Relaxed point defects in Si3N4 (P63/m)

Each is one defect in a periodic cell, named by the atoms that it adds and removes. Nearby atoms may have rearranged, and its site needn't be the most stable one. Unless it was free, the lattice is the bulk crystal's, which may come from another functional.

One interstitial Ag atom (AgN96Si72, atomic moments summing to 0.6 μB), relaxed in r2SCAN:
169
Lattice="0 13.1734 0 11.4085 6.5867 0 -3.8028 6.5867 -11.6226" pbc="T T T"
N -2.431 8.556 -10.902
N 1.018 11.001 -10.891
N 3.798 10.979 -10.892
Si 5.39 11.645 -10.894
Si -2.207 11.655 -10.893
Si 2.418 12.02 -10.893
N -2.389 13.377 -10.891
N 5.214 13.376 -10.902
N 1.371 15.14 -10.891
Si -0.211 15.843 -10.893
Si 7.39 15.856 -10.894
N -2.783 17.586 -10.902
N 0.002 17.559 -10.892
N 4.817 17.591 -10.892
N 7.61 17.568 -10.892
Si 1.592 18.241 -10.894
Si -1.372 18.604 -10.894
Si 6.224 18.604 -10.894
N 1.418 19.965 -10.892
N 5.174 21.722 -10.892
Si 3.593 22.434 -10.894
N -1.412 6.379 -9.442
Si -1.594 8.104 -9.444
N -0.002 8.78 -9.444
N 2.783 8.765 -9.441
Si 0.209 10.497 -9.442
N -1.374 11.201 -9.44
N 6.231 11.205 -9.442
N 2.394 12.968 -9.44
Si -2.422 14.33 -9.442
Si 5.187 14.326 -9.444
Si 2.213 14.691 -9.442
N -1.02 15.349 -9.44
N 6.589 15.347 -9.442
N 3.806 15.367 -9.444
Si 4.012 17.085 -9.442
N 2.427 17.786 -9.441
N 6.2 19.554 -9.441
Si 1.383 20.915 -9.442
Si 6.014 21.278 -9.442
N 7.605 21.958 -9.444
Si 7.816 23.674 -9.444
Si -1.382 5.43 -7.99
N -2.428 8.555 -7.992
Si 3.593 9.262 -7.991
N 1.017 10.998 -7.99
N 3.803 10.978 -7.99
Si -2.211 11.655 -7.99
Si 5.394 11.654 -7.99
Si 2.421 12.017 -7.99
N -2.391 13.38 -7.99
N 5.214 13.379 -7.992
N 1.375 15.141 -7.99
Si -0.209 15.847 -7.99
Si 7.397 15.848 -7.99
N -0.001 17.563 -7.99
N 4.822 17.583 -7.99
N 7.607 17.564 -7.99
Si 1.591 18.24 -7.991
Si 6.225 18.603 -7.991
N 1.409 19.965 -7.99
N 5.178 21.73 -7.99
N 8.623 24.171 -7.991
N -1.406 6.38 -6.54
Si 1.381 7.743 -6.539
Si -1.591 8.104 -6.539
N 0 8.785 -6.538
N 2.783 8.763 -6.54
Si 0.21 10.501 -6.537
Si 7.815 10.498 -6.539
N -1.374 11.206 -6.538
N 6.23 11.2 -6.54
N 2.391 12.966 -6.538
Si 5.185 14.329 -6.539
Si 2.208 14.69 -6.537
N -1.016 15.347 -6.538
N 3.8 15.366 -6.538
N 6.586 15.351 -6.54
Si 4.012 17.083 -6.539
N 2.428 17.788 -6.54
N 6.198 19.554 -6.54
Si 8.99 20.913 -6.537
Si 6.016 21.278 -6.539
N 7.609 21.954 -6.538
N 0.004 4.394 -5.088
Si 1.596 5.069 -5.088
Si -1.382 5.43 -5.087
N 1.414 6.791 -5.09
N 5.175 8.553 -5.09
Si 3.592 9.256 -5.088
N 1.02 11 -5.079
N 3.804 10.972 -5.088
N 8.621 11.003 -5.089
Si 5.395 11.654 -5.087
Si 2.43 12.018 -5.086
N 5.22 13.378 -5.09
N 1.372 15.142 -5.079
N 8.977 15.136 -5.09
Si 7.396 15.847 -5.087
Si -0.215 15.855 -5.086
N 4.821 17.587 -5.09
N 7.601 17.565 -5.087
Si 9.193 18.232 -5.086
Si 6.221 18.607 -5.088
N 9.018 19.963 -5.079
N -1.057 2.222 -3.638
N 2.433 4.623 -3.636
N 6.188 6.381 -3.636
Si 1.388 7.731 -3.634
Si 6.003 8.105 -3.634
N -0.003 8.758 -3.641
N 2.788 8.754 -3.636
N 7.587 8.796 -3.641
Si 0.215 10.462 -3.639
Si 7.812 10.509 -3.635
N 6.23 11.211 -3.634
N 2.452 12.977 -3.638
N 9.992 12.962 -3.635
Si 5.196 14.326 -3.636
Si 2.239 14.713 -3.638
Si 9.809 14.683 -3.635
N 6.595 15.345 -3.634
N 3.825 15.377 -3.641
Si 4.019 17.095 -3.634
N 10.013 17.733 -3.638
Si 8.955 20.929 -3.639
Si -0.218 2.693 -2.179
N -0.002 4.403 -2.179
Si 1.595 5.063 -2.179
Si 6.226 5.436 -2.179
N 1.419 6.788 -2.179
N 8.886 6.793 -2.18
N 5.17 8.55 -2.179
Si 3.588 9.259 -2.179
N 1.082 10.884 -2.179
N 3.815 10.973 -2.179
N 8.616 11.004 -2.18
Si 5.4 11.658 -2.179
Si 2.441 12.015 -2.178
Si 10.02 12.02 -2.179
Ag 0 13.173 -2.16
N 5.223 13.382 -2.179
N 8.979 15.132 -2.18
N 1.441 15.254 -2.18
Si 7.397 15.84 -2.179
N 4.82 17.593 -2.179
N 7.597 17.556 -2.179
Si 9.186 18.224 -2.179
Si 4.019 3.922 -0.725
N 2.433 4.624 -0.722
N 6.188 6.381 -0.722
Si 1.389 7.731 -0.724
Si 8.954 7.755 -0.72
Si 6.002 8.105 -0.724
N -0.002 8.757 -0.718
N 2.789 8.753 -0.722
N 7.586 8.796 -0.718
N 10.349 8.812 -0.72
Si 0.215 10.462 -0.72
Si 7.812 10.509 -0.723
N 6.23 11.211 -0.724
N 2.457 12.978 -0.719
N 9.992 12.962 -0.724
Si 5.195 14.326 -0.723
Si 2.24 14.714 -0.72
Si 9.81 14.684 -0.723
N 6.595 15.345 -0.724
N 3.825 15.378 -0.718
N 10.012 17.729 -0.72

One interstitial O atom (N48OSi36, charge -2), loosely relaxed in r2SCAN:
85
Lattice="3.8028 -6.5867 5.8113 -7.6057 0 5.8113 -3.8028 -6.5867 -5.8113" pbc="T T T"
N -2.817 -8.76 -2.179
N -6.167 -6.385 -2.159
N -2.451 -4.633 -2.174
N -1.359 -1.997 -0.755
N -1.036 -10.976 -0.736
Si -3.628 -9.277 -0.726
N -5.214 -8.579 -0.732
N -1.454 -6.806 -0.732
N -9.039 -6.73 -0.725
Si -6.234 -5.437 -0.729
Si -1.612 -5.084 -0.721
N -4.824 -4.431 -0.728
N -3.748 -2.262 0.632
Si -0.253 -10.506 0.742
N -7.624 -8.782 0.727
N -2.816 -8.783 0.729
N -0.02 -8.78 0.719
Si -6.031 -8.11 0.725
Si -1.417 -7.757 0.719
Si -9.002 -7.727 0.684
N -6.208 -6.385 0.726
N -2.434 -4.655 0.736
Si -4.009 -3.945 0.716
Si -2.187 -1.533 0.701
Si -2.567 -12.078 2.165
N -3.902 -11.005 2.191
N -1.089 -11.01 2.175
Si -3.641 -9.323 2.186
N -5.182 -8.52 2.173
N -9.053 -6.792 2.164
N -1.43 -6.802 2.168
Si -6.231 -5.436 2.18
Si 1.39 -5.426 2.189
Si -9.213 -5.064 2.182
Si -1.607 -5.075 2.199
N -7.619 -4.401 2.173
N -4.823 -4.425 2.171
N -0.01 -4.396 2.188
Si -7.386 -2.675 2.18
Si 0.186 -2.674 2.177
N -1.405 -1.988 2.181
Si -5.423 -0.959 3.501
Si -7.8 -10.467 3.649
Si -0.248 -10.523 3.612
N -2.797 -8.774 3.624
N -0.006 -8.801 3.596
N -7.638 -8.744 3.633
Si -6.024 -8.127 3.634
Si 1.594 -8.12 3.618
Si -1.39 -7.762 3.609
Si -9.023 -7.737 3.617
N -6.211 -6.385 3.633
N 1.395 -6.393 3.623
N -2.457 -4.615 3.644
Si -4.055 -3.852 3.638
N -6.546 -2.32 3.633
N -3.887 -2.158 3.641
Si -2.298 -1.53 3.63
N -6.137 -10.9 3.708
N -1.392 -6.813 5.047
Si -5.401 -11.579 5.104
N -3.784 -10.951 5.136
Si -3.577 -9.235 5.103
N -5.156 -8.504 5.102
Si -6.232 -5.444 5.087
Si 1.39 -5.439 5.073
Si -1.616 -5.088 5.106
N -7.628 -4.424 5.1
N -4.848 -4.414 5.092
N -0.014 -4.411 5.085
Si -7.384 -2.712 5.067
Si -6.024 -8.105 6.543
Si -1.271 -7.76 6.506
N -6.207 -6.379 6.55
N 1.5 -6.397 6.491
N -2.48 -4.682 6.545
Si -4.026 -3.92 6.542
N -6.604 -2.181 6.53
N -6.253 -11.167 6.569
N -2.74 -8.735 6.554
N -0.847 -6.798 7.845
N -5.186 -8.583 7.979
N -4.838 -4.374 8.01
Si -1.794 -5.284 8.072
O -2.907 -6.504 8.702

One interstitial O atom (N48OSi36), loosely relaxed in r2SCAN:
85
Lattice="3.8028 -6.5867 5.8113 -7.6057 0 5.8113 -3.8028 -6.5867 -5.8113" pbc="T T T"
N -2.783 -8.759 -2.182
N -2.389 -4.529 -2.214
N -6.353 -6.445 -2.128
N -1.49 -6.705 -0.775
Si -1.594 -4.987 -0.753
N -1.009 -11.135 -0.734
Si -3.6 -9.249 -0.735
N -5.19 -8.564 -0.729
N -9.01 -6.816 -0.745
Si -6.234 -5.455 -0.722
N -4.815 -4.459 -0.74
N -1.382 -1.947 -0.743
N -7.605 -8.776 0.731
N -2.8 -8.713 0.704
N 0.042 -8.361 0.654
Si -6.015 -8.108 0.729
Si -8.982 -7.736 0.723
Si -1.484 -7.58 0.7
N -6.203 -6.389 0.736
N -2.417 -4.561 0.717
Si -4.029 -3.921 0.709
N -3.83 -2.208 0.726
Si -2.239 -1.545 0.712
Si -0.245 -10.996 0.786
O -0.32 -9.496 1.389
Si -2.512 -12.13 2.212
Si -5.404 -11.645 2.171
N -3.801 -10.979 2.163
Si -3.588 -9.259 2.162
N -5.18 -8.559 2.184
N -8.995 -6.796 2.185
N -1.517 -6.739 2.205
Si -6.219 -5.436 2.175
Si 1.385 -5.389 2.178
Si -9.164 -5.075 2.181
Si -1.602 -5.017 2.183
N -7.59 -4.385 2.166
N -4.813 -4.434 2.17
N -0.004 -4.364 2.173
Si -7.398 -2.67 2.171
Si 0.203 -2.648 2.173
N -1.386 -1.95 2.176
N -0.957 -11.452 2.285
N -6.218 -11.196 3.634
Si -0.223 -10.535 3.596
N -2.765 -8.801 3.612
Si -6.014 -8.098 3.64
Si 1.553 -8.118 3.613
Si -8.989 -7.73 3.638
Si -1.399 -7.731 3.629
N -6.205 -6.37 3.637
N 1.344 -6.391 3.596
N -2.425 -4.566 3.637
Si -4.019 -3.908 3.617
N -6.595 -2.16 3.617
N -3.823 -2.212 3.6
Si -2.242 -1.549 3.639
Si -5.181 -1.159 3.613
Si -7.805 -10.501 3.66
N -7.609 -8.782 3.672
N -0.034 -8.785 3.703
Si -5.361 -11.689 5.056
N -3.796 -10.979 5.084
Si -3.577 -9.269 5.072
N -5.133 -8.515 5.075
N -1.448 -6.776 5.079
Si 1.316 -5.471 5.064
Si -6.211 -5.376 5.063
Si -1.612 -5.051 5.082
N -7.597 -4.352 5.074
N -4.816 -4.37 5.071
N -0.014 -4.38 5.082
Si -7.399 -2.637 5.075
N -6.194 -11.322 6.51
N -2.784 -8.766 6.53
Si -5.908 -7.968 6.519
Si -1.39 -7.735 6.526
N 1.314 -6.419 6.516
N -6.089 -6.269 6.518
N -2.438 -4.604 6.539
Si -4.02 -3.899 6.543
N -6.595 -2.147 6.534
N -5.181 -8.541 7.973
N -1.418 -6.783 7.978
N -4.817 -4.379 8.016

One interstitial O atom (N48OSi36, charge +2), loosely relaxed in r2SCAN:
85
Lattice="3.8028 -6.5867 5.8113 -7.6057 0 5.8113 -3.8028 -6.5867 -5.8113" pbc="T T T"
N -6.22 -6.397 -2.165
N -2.426 -4.613 -2.158
N -2.772 -8.774 -2.147
Si -1.44 -7.695 -2.095
N -1.385 -1.958 -0.762
N -1.028 -11.096 -0.72
Si -3.668 -9.285 -0.732
N -5.235 -8.581 -0.74
N -9.001 -6.804 -0.692
N -1.45 -6.754 -0.668
Si -6.213 -5.448 -0.722
Si -1.597 -5.004 -0.696
N -4.822 -4.409 -0.721
Si -0.249 -10.715 0.743
O -0.531 -8.928 0.684
N -2.974 -8.7 0.733
Si -6.019 -8.101 0.728
N -6.185 -6.383 0.737
Si -4.022 -3.905 0.737
N -3.788 -2.201 0.709
Si -2.206 -1.529 0.71
N -7.604 -8.78 0.844
Si -8.988 -7.748 0.763
Si -1.7 -7.613 0.769
N -2.432 -4.6 0.754
Si -2.453 -12.058 2.194
Si -5.397 -11.679 2.188
N -1.022 -11.076 2.204
N -3.816 -11.001 2.182
Si -3.623 -9.305 2.2
N -5.204 -8.572 2.194
N -8.97 -6.82 2.245
N -1.45 -6.766 2.202
Si -6.223 -5.405 2.167
Si 1.378 -5.398 2.202
Si -9.182 -5.082 2.228
Si -1.596 -5.024 2.209
N -7.612 -4.389 2.185
N -4.821 -4.407 2.19
N 0.001 -4.371 2.195
Si -7.373 -2.685 2.166
Si 0.207 -2.655 2.183
N -1.378 -1.968 2.178
N 0.021 -8.796 3.537
Si -0.215 -10.511 3.636
N -2.68 -8.857 3.573
Si 1.598 -8.106 3.577
Si -5.826 -7.974 3.632
Si -1.353 -7.755 3.625
N 1.385 -6.391 3.611
N -6.217 -6.327 3.639
Si -4.02 -3.904 3.644
N -6.607 -2.155 3.628
N -3.826 -2.196 3.64
Si -2.243 -1.528 3.621
Si -5.194 -1.153 3.646
N -6.199 -11.214 3.665
Si -7.785 -10.605 3.691
N -2.439 -4.605 3.655
N -7.496 -8.77 4.097
N -4.843 -8.315 4.985
Si -5.362 -11.672 5.119
N -3.788 -10.978 5.105
Si -3.437 -9.295 5.061
N -1.409 -6.815 5.081
Si 1.327 -5.476 5.083
Si -6.231 -5.357 5.088
Si -1.618 -5.09 5.097
N -7.615 -4.355 5.1
N -4.822 -4.374 5.109
N -0.023 -4.409 5.091
Si -7.404 -2.638 5.083
N -7.081 -8.85 5.543
Si -5.715 -7.943 6.388
Si -1.352 -7.746 6.55
N 1.381 -6.398 6.541
N -6.174 -6.32 6.539
N -6.597 -2.153 6.547
N -6.235 -11.259 6.585
N -2.714 -8.808 6.552
N -2.441 -4.639 6.558
Si -4.002 -3.907 6.565
N -5.175 -8.543 7.898
N -1.409 -6.801 8.001
N -4.811 -4.367 8.041

One interstitial O atom (N48OSi36, charge -1, atomic moments summing to 0.8 μB), loosely relaxed in r2SCAN:
85
Lattice="3.8028 -6.5867 5.8113 -7.6057 0 5.8113 -3.8028 -6.5867 -5.8113" pbc="T T T"
N -2.813 -8.763 -2.178
N -6.196 -6.381 -2.174
N -2.443 -4.623 -2.17
N -1.034 -10.99 -0.725
Si -3.625 -9.272 -0.727
N -5.21 -8.569 -0.733
N -1.452 -6.803 -0.731
N -9.05 -6.745 -0.73
Si -6.237 -5.436 -0.727
Si -1.608 -5.083 -0.719
N -4.825 -4.432 -0.728
N -1.36 -1.978 -0.744
N -3.763 -2.254 0.645
Si -0.237 -10.497 0.737
N -7.625 -8.78 0.726
N -2.812 -8.786 0.729
N -0.017 -8.777 0.72
Si -6.033 -8.108 0.725
Si -1.414 -7.755 0.717
Si -9.005 -7.731 0.698
N -6.211 -6.384 0.725
N -2.432 -4.646 0.735
Si -4.009 -3.95 0.72
Si -2.197 -1.531 0.71
Si -2.488 -12.026 2.178
N -3.88 -11.009 2.196
N -1.06 -10.999 2.18
Si -3.639 -9.309 2.181
N -5.19 -8.534 2.174
N -9.052 -6.791 2.167
N -1.431 -6.8 2.165
Si -6.233 -5.437 2.18
Si 1.385 -5.426 2.19
Si -9.212 -5.065 2.186
Si -1.606 -5.073 2.194
N -7.619 -4.403 2.174
N -4.827 -4.421 2.173
N -0.011 -4.396 2.19
Si -7.394 -2.685 2.18
Si 0.189 -2.677 2.18
N -1.402 -1.984 2.181
Si -0.23 -10.512 3.626
N -2.798 -8.78 3.619
N -0.007 -8.794 3.606
N -7.638 -8.744 3.635
Si -6.027 -8.115 3.634
Si 1.592 -8.115 3.623
Si -1.396 -7.76 3.598
Si -9.024 -7.734 3.62
N -6.21 -6.382 3.635
N 1.399 -6.389 3.632
N -2.454 -4.608 3.64
Si -4.05 -3.87 3.638
N -6.555 -2.309 3.637
N -3.873 -2.163 3.642
Si -2.276 -1.525 3.63
Si -5.344 -1.048 3.556
N -6.162 -10.949 3.708
Si -7.815 -10.459 3.653
N -1.409 -6.811 5.039
Si -5.403 -11.593 5.11
N -3.793 -10.961 5.124
Si -3.593 -9.246 5.089
N -5.168 -8.517 5.096
Si -6.231 -5.441 5.09
Si 1.375 -5.436 5.082
Si -1.616 -5.081 5.097
N -7.625 -4.42 5.102
N -4.841 -4.414 5.093
N -0.018 -4.406 5.087
Si -7.391 -2.71 5.078
N -2.762 -8.755 6.542
Si -6.023 -8.102 6.543
Si -1.317 -7.795 6.457
N 1.431 -6.392 6.524
N -2.463 -4.653 6.542
Si -4.026 -3.917 6.544
N -6.603 -2.182 6.536
N -6.248 -11.173 6.567
N -6.205 -6.378 6.551
N -0.983 -6.839 7.846
N -5.184 -8.575 7.985
N -4.83 -4.388 8.013
Si -1.737 -5.193 8.053
O -2.829 -6.516 8.591

One interstitial O atom (N48OSi36, charge +1, atomic moments summing to 0.8 μB), loosely relaxed in r2SCAN:
85
Lattice="3.8028 -6.5867 5.8113 -7.6057 0 5.8113 -3.8028 -6.5867 -5.8113" pbc="T T T"
N -2.79 -8.763 -2.183
N -2.391 -4.531 -2.213
Si -4.024 -3.971 -2.177
N -6.328 -6.441 -2.132
N -1.515 -6.694 -0.79
Si -1.594 -4.974 -0.751
N -1.012 -11.121 -0.714
Si -3.616 -9.26 -0.744
N -5.2 -8.573 -0.728
N -9.006 -6.817 -0.744
Si -6.236 -5.464 -0.716
N -4.817 -4.465 -0.721
N -1.391 -1.962 -0.742
N 0.036 -8.342 0.569
N -2.815 -8.717 0.701
Si -6.022 -8.11 0.729
Si -8.986 -7.739 0.721
Si -1.562 -7.547 0.674
N -6.206 -6.393 0.741
N -2.417 -4.573 0.725
Si -4.027 -3.925 0.724
N -3.829 -2.212 0.709
Si -2.238 -1.547 0.716
Si -0.236 -11.001 0.795
N -7.61 -8.779 0.757
O -0.29 -9.412 1.301
Si -2.51 -12.12 2.217
Si -5.407 -11.652 2.171
N -3.807 -10.982 2.166
Si -3.6 -9.267 2.167
N -5.188 -8.564 2.184
N -8.996 -6.799 2.184
N -1.463 -6.755 2.186
Si -6.219 -5.435 2.177
Si 1.392 -5.382 2.197
Si -9.158 -5.078 2.187
Si -1.591 -5.016 2.185
N -7.591 -4.385 2.17
N -4.816 -4.433 2.177
N 0.002 -4.368 2.177
Si -7.396 -2.672 2.168
Si 0.199 -2.649 2.17
N -1.392 -1.963 2.177
N -0.973 -11.372 2.282
N -6.217 -11.197 3.638
N -2.768 -8.795 3.607
N -0.035 -8.809 3.646
Si -6.008 -8.088 3.633
Si 1.56 -8.121 3.618
Si -9.012 -7.726 3.632
Si -1.399 -7.743 3.625
N -6.21 -6.367 3.643
N 1.355 -6.395 3.606
N -2.427 -4.593 3.635
Si -4.016 -3.915 3.622
N -6.606 -2.153 3.615
N -3.824 -2.217 3.605
Si -2.243 -1.551 3.638
Si -5.184 -1.163 3.613
Si -7.802 -10.511 3.674
N -7.615 -8.775 3.747
Si -5.359 -11.692 5.058
N -3.794 -10.985 5.085
Si -3.565 -9.28 5.068
N -5.125 -8.52 5.06
N -1.431 -6.789 5.072
Si 1.316 -5.476 5.077
Si -6.214 -5.366 5.064
Si -1.611 -5.064 5.084
N -7.599 -4.351 5.079
N -4.815 -4.372 5.08
N -0.015 -4.389 5.085
Si -7.4 -2.635 5.075
N -6.192 -11.314 6.519
N -2.788 -8.762 6.528
Si -5.83 -7.939 6.496
Si -1.388 -7.738 6.527
N 1.334 -6.418 6.529
N -6.097 -6.267 6.529
N -2.442 -4.617 6.538
Si -4.017 -3.902 6.55
N -6.601 -2.145 6.533
N -5.194 -8.543 7.963
N -1.412 -6.788 7.978
N -4.812 -4.373 8.029

One interstitial C atom (CN48Si36, charge +2), loosely relaxed in r2SCAN:
85
Lattice="3.8028 -6.5867 5.8113 -7.6057 0 5.8113 -3.8028 -6.5867 -5.8113" pbc="T T T"
N -2.814 -8.829 -2.184
Si -1.448 -7.799 -2.181
N -6.217 -6.372 -2.187
N -2.513 -4.593 -2.183
Si -6.242 -5.408 -0.761
Si -1.661 -5.181 -0.805
N -1.014 -11.018 -0.714
Si -3.609 -9.293 -0.717
N -5.179 -8.562 -0.726
N -1.484 -6.876 -0.713
N -9.035 -6.808 -0.723
N -4.849 -4.388 -0.726
N -1.381 -1.987 -0.732
Si -0.214 -10.517 0.739
N -7.604 -8.781 0.729
N -2.815 -8.799 0.743
N -0.012 -8.797 0.729
Si -6.019 -8.108 0.709
Si -9.012 -7.784 0.707
Si -1.421 -7.788 0.746
N -6.189 -6.377 0.684
N -2.395 -4.632 0.675
Si -3.96 -3.901 0.676
N -3.799 -2.193 0.72
Si -2.211 -1.513 0.732
Si -6.057 -5.423 2.055
Si -1.589 -5.094 2.147
N 0.002 -4.422 2.104
Si -2.442 -12.011 2.171
Si -5.398 -11.663 2.199
N -3.825 -10.972 2.215
N -1.053 -10.986 2.173
Si -3.615 -9.258 2.198
N -5.189 -8.463 2.205
N -9.109 -6.874 2.158
N -1.438 -6.811 2.174
Si 1.391 -5.434 2.215
Si -9.276 -5.173 2.241
N -4.731 -4.42 2.162
Si 0.189 -2.707 2.17
N -1.372 -1.972 2.174
N -7.558 -4.446 2.33
Si -0.277 -10.461 3.621
N -7.647 -8.798 3.632
N -2.801 -8.768 3.643
N -0.028 -8.761 3.631
Si -6.092 -8.145 3.631
Si 1.563 -8.114 3.635
Si -1.411 -7.731 3.639
N 1.414 -6.391 3.643
N -6.413 -6.204 3.627
C -7.677 -5.196 3.624
N -2.39 -4.616 3.617
Si -3.941 -3.892 3.625
N -6.569 -2.194 3.628
N -3.789 -2.189 3.63
Si -2.195 -1.506 3.629
Si -5.162 -1.15 3.63
N -6.225 -11.191 3.654
Si -7.822 -10.528 3.65
N -7.555 -4.453 4.92
Si -5.414 -11.67 5.115
Si -3.614 -9.247 5.084
N -5.193 -8.474 5.064
N -1.446 -6.799 5.096
Si 1.384 -5.442 5.096
Si -1.582 -5.077 5.089
N -4.733 -4.423 5.089
N 0.002 -4.416 5.083
Si -7.402 -2.618 5.064
N -3.829 -10.966 5.159
Si -6.057 -5.43 5.203
N -2.796 -8.783 6.546
Si -6.041 -8.127 6.548
Si -1.382 -7.746 6.539
N 1.399 -6.385 6.542
N -6.588 -2.256 6.514
N -6.225 -11.216 6.577
N -6.171 -6.394 6.574
N -2.398 -4.6 6.553
Si -3.965 -3.905 6.574
Si -3.592 -9.191 7.999
N -5.19 -8.585 7.994
N -1.426 -6.801 7.993
N -4.809 -4.424 7.995

One interstitial C atom (CN48Si36, charge +4), loosely relaxed in r2SCAN:
85
Lattice="3.8028 -6.5867 5.8113 -7.6057 0 5.8113 -3.8028 -6.5867 -5.8113" pbc="T T T"
N -2.787 -8.805 -2.192
N -6.212 -6.397 -2.194
N -2.473 -4.631 -2.181
Si -6.205 -5.449 -0.776
N -1.033 -11.086 -0.71
Si -3.602 -9.281 -0.731
N -5.182 -8.581 -0.729
N -9.059 -6.766 -0.733
N -1.415 -6.817 -0.737
Si -1.771 -5.16 -0.716
N -4.823 -4.412 -0.727
N -1.414 -1.967 -0.724
Si -0.255 -10.514 0.722
N -7.62 -8.79 0.744
N -2.783 -8.774 0.713
N -0.025 -8.811 0.695
Si -6.012 -8.167 0.722
Si -8.993 -7.755 0.708
Si -1.393 -7.76 0.734
N -6.183 -6.43 0.662
N -2.427 -4.598 0.723
Si -4.001 -3.865 0.694
N -3.822 -2.171 0.739
Si -2.23 -1.514 0.749
Si -6.053 -5.46 1.987
N -0.002 -4.411 2.084
Si -2.422 -12.038 2.175
Si -5.357 -11.623 2.155
N -3.78 -10.974 2.209
N -1.023 -11.02 2.174
Si -3.544 -9.265 2.171
N -5.171 -8.592 2.188
N -9.035 -6.816 2.173
N -1.422 -6.798 2.172
Si 1.347 -5.471 2.221
Si -9.386 -5.156 2.165
Si -1.595 -5.082 2.178
N -4.769 -4.416 2.158
Si 0.189 -2.692 2.174
N -1.382 -1.985 2.178
N -7.607 -4.4 2.363
N -6.155 -10.923 3.644
Si -7.957 -10.565 3.643
Si -0.265 -10.474 3.62
Si -5.997 -8.978 3.629
N -7.67 -8.859 3.627
N -2.77 -8.782 3.643
N -0.027 -8.782 3.627
Si 1.543 -8.11 3.636
Si -9.011 -7.782 3.627
Si -1.397 -7.727 3.639
N -6.506 -5.929 3.626
C -7.304 -4.864 3.628
N -2.417 -4.61 3.623
Si -3.974 -3.897 3.631
N -6.591 -2.15 3.637
N -3.813 -2.19 3.641
Si -2.203 -1.531 3.634
Si -5.164 -1.13 3.632
N 1.365 -6.402 3.651
N -7.608 -4.4 4.891
Si -5.363 -11.635 5.116
Si -3.547 -9.264 5.101
N -5.174 -8.606 5.082
N -1.443 -6.784 5.094
Si 1.333 -5.471 5.106
Si -1.595 -5.061 5.081
N -4.764 -4.433 5.105
N -0.007 -4.402 5.075
Si -7.426 -2.516 5.082
N -3.775 -10.985 5.181
Si -6.061 -5.464 5.27
N -6.237 -11.178 6.532
Si -6.049 -8.173 6.522
Si -1.384 -7.705 6.549
N -2.403 -4.582 6.546
N -6.591 -2.205 6.524
N -2.782 -8.764 6.566
N -6.206 -6.443 6.588
N 1.369 -6.396 6.552
Si -3.982 -3.916 6.573
Si -3.616 -9.104 8.002
N -5.218 -8.574 7.993
N -1.462 -6.754 8.015
N -4.826 -4.495 7.98

One interstitial C atom (CN48Si36), loosely relaxed in r2SCAN:
85
Lattice="3.8028 -6.5867 5.8113 -7.6057 0 5.8113 -3.8028 -6.5867 -5.8113" pbc="T T T"
N -2.808 -8.758 -2.196
N -2.376 -4.578 -2.181
Si -4.022 -4.115 -2.195
N -6.381 -6.459 -2.123
Si -3.637 -9.256 -0.757
N -1.404 -1.977 -0.774
N -5.23 -8.584 -0.749
N -9.041 -6.803 -0.735
N -1.516 -6.773 -0.725
Si -6.269 -5.473 -0.719
Si -1.582 -5.066 -0.717
N -4.826 -4.483 -0.727
N -1.022 -11.004 -0.629
N -3.831 -2.222 0.609
N -7.621 -8.77 0.729
N -2.875 -8.722 0.671
N 0.171 -8.307 0.721
Si -6.027 -8.117 0.721
Si -9.004 -7.738 0.726
N -6.206 -6.396 0.739
N -2.414 -4.558 0.719
Si -4.022 -3.937 0.707
Si -2.242 -1.55 0.685
Si -1.431 -7.734 0.773
Si -0.256 -10.741 0.935
C -0.375 -9.133 1.755
Si -3.609 -9.29 2.133
Si -2.528 -12.158 2.21
Si -5.428 -11.66 2.175
N -3.821 -11.009 2.162
N -5.199 -8.579 2.175
N -9.014 -6.797 2.187
N -1.528 -6.726 2.19
Si -6.212 -5.441 2.178
Si 1.414 -5.365 2.19
Si -9.164 -5.074 2.182
Si -1.603 -5.022 2.178
N -7.583 -4.395 2.175
N -4.814 -4.425 2.164
N -0.001 -4.374 2.167
Si -7.361 -2.689 2.161
Si 0.191 -2.654 2.163
N -1.408 -1.966 2.155
N -0.963 -11.525 2.301
N -0.034 -8.867 3.295
N -6.242 -11.201 3.647
N -2.774 -8.842 3.591
Si -6.009 -8.088 3.632
Si 1.63 -8.099 3.562
Si -1.457 -7.748 3.551
N -6.179 -6.361 3.641
N 1.4 -6.38 3.617
N -2.431 -4.572 3.632
Si -4.019 -3.901 3.614
N -6.59 -2.18 3.622
N -3.839 -2.206 3.559
Si -2.259 -1.558 3.622
Si -5.196 -1.154 3.616
Si -7.812 -10.462 3.714
N -7.606 -8.75 3.703
Si -9.013 -7.727 3.657
N -5.093 -8.489 5.043
N -1.438 -6.82 5.032
Si -5.406 -11.668 5.09
N -3.817 -10.99 5.091
Si -3.573 -9.288 5.056
Si -6.184 -5.367 5.069
Si 1.351 -5.435 5.098
Si -1.613 -5.079 5.068
N -7.6 -4.385 5.086
N -0.024 -4.397 5.067
N -4.818 -4.331 5.067
Si -7.405 -2.67 5.066
N -6.215 -11.228 6.549
N -2.766 -8.795 6.511
Si -5.811 -7.92 6.491
Si -1.394 -7.747 6.498
N 1.294 -6.433 6.51
N -5.953 -6.22 6.532
N -2.457 -4.64 6.529
N -6.618 -2.152 6.522
Si -4.023 -3.895 6.556
N -5.109 -8.513 7.95
N -1.437 -6.802 7.963
N -4.815 -4.331 8.057
